Computed properties of Pd10AlGaAs2 (I4/mmm)

Pd10AlGaAs2 was modelled from Ni5GaAs (P4/mmm; itself a constructed crystal) by replacing 50% of the Ga by Al in an ordered pattern, then replacing Ni by Pd.

Our DFT code relaxed the cell in r2SCAN, with our DFT code's soft PAW datasets, plane waves to 500 eV, Gaussian smearing of 0.1 eV. A copy was also relaxed with the hybrid HSE06 (our DFT code), PBEsol (our DFT code) and the machine-learned potential SevenNet-l3i5.

Computing times, on virtual CPUs of a shared AMD EPYC server
Method | k-points | One run
r2SCAN (our DFT code) | 7×7×7 | 1.8 min on 1 CPU
r2SCAN (VASP) | 7×7×7 | not given
PBEsol (our DFT code) | 7×7×7 | 73 s on 1 CPU
SCAN (VASP) | 7×7×7 | not given
HSE06 (our DFT code) | 7×7×7 | 48 s on 16 CPUs
SevenNet-l3i5 | n/a | under 1 s on 1 CPU
PBEsol+DMFT (w2dynamics) | 6×6×6 | not given
One run is the wall time to compute the 14-atom cell from scratch, at fixed geometry with those k-points, plus any analysis of its bands, orbitals and charges, which differs between methods. DMFT's k-points and times are for primitive cells, which can have fewer atoms, and one run covers its bands and all the iterations of its loop.

HSE06 tends to make a metal's bands too wide and its moments too large, so a GGA is often nearer to measurement. The density of states is a broadened average over interpolated bands, and can be 20% or more from the value at the Fermi level itself.

Property | r2SCAN | HSE06 | PBEsol | SevenNet-l3i5
Formation energy (eV/atom) | −0.558 | −0.734 | −0.557 | −0.530
Volume per atom (Å³) | 15.36 | 15.28 | 15.06 | 15.87
Bulk modulus (GPa) | n/a | 169 | 182 | 155
Density of states within 0.4 eV of E_F (states/eV per atom) | 0.18 | 0.13 | 0.19 | n/a
Shear modulus (GPa) | n/a | 69 | 73 | 48
Debye temperature from elasticity (K) | n/a | 350 | 359 | 296
Highest phonon at Γ (cm⁻¹) | n/a | 269 | 277 | 271

It has no band gap in r2SCAN. It has none in HSE06 either. Dynamical mean-field theory (PBEsol+DMFT in w2dynamics; U = 5.1 eV and J = 0.7 eV on Pd d; a static U of 2 eV on As p) describes the paramagnet at 600 K. Such results depend on U and J, and some true Mott insulators stay metals. The paramagnet is a Fermi liquid. It has a mass enhancement of 1.0 and no large unscreened d moment.

At 0 K, PBEsol finds a vibration that is very soft or unstable.

The crystal is tetragonal (I4/mmm). Its primitive cell in POSCAR format:
Pd10AlGaAs2
1.0
-3.9553 3.9553 0
-3.9553 -3.9553 0
3.9553 0 6.8748
Pd Al Ga As
10 1 1 2
Direct
0 0 0
0.5 0.5 0
0.3879 0.8879 0.2775
0.8897 0.3897 0.2775
0.6121 0.1121 0.7225
0.1103 0.6103 0.7225
0.8897 0.8879 0.2775
0.3879 0.3897 0.2775
0.1103 0.1121 0.7225
0.6121 0.6103 0.7225
0 0.5 0
0.5 0 0
0.25 0.25 0.5
0.75 0.75 0.5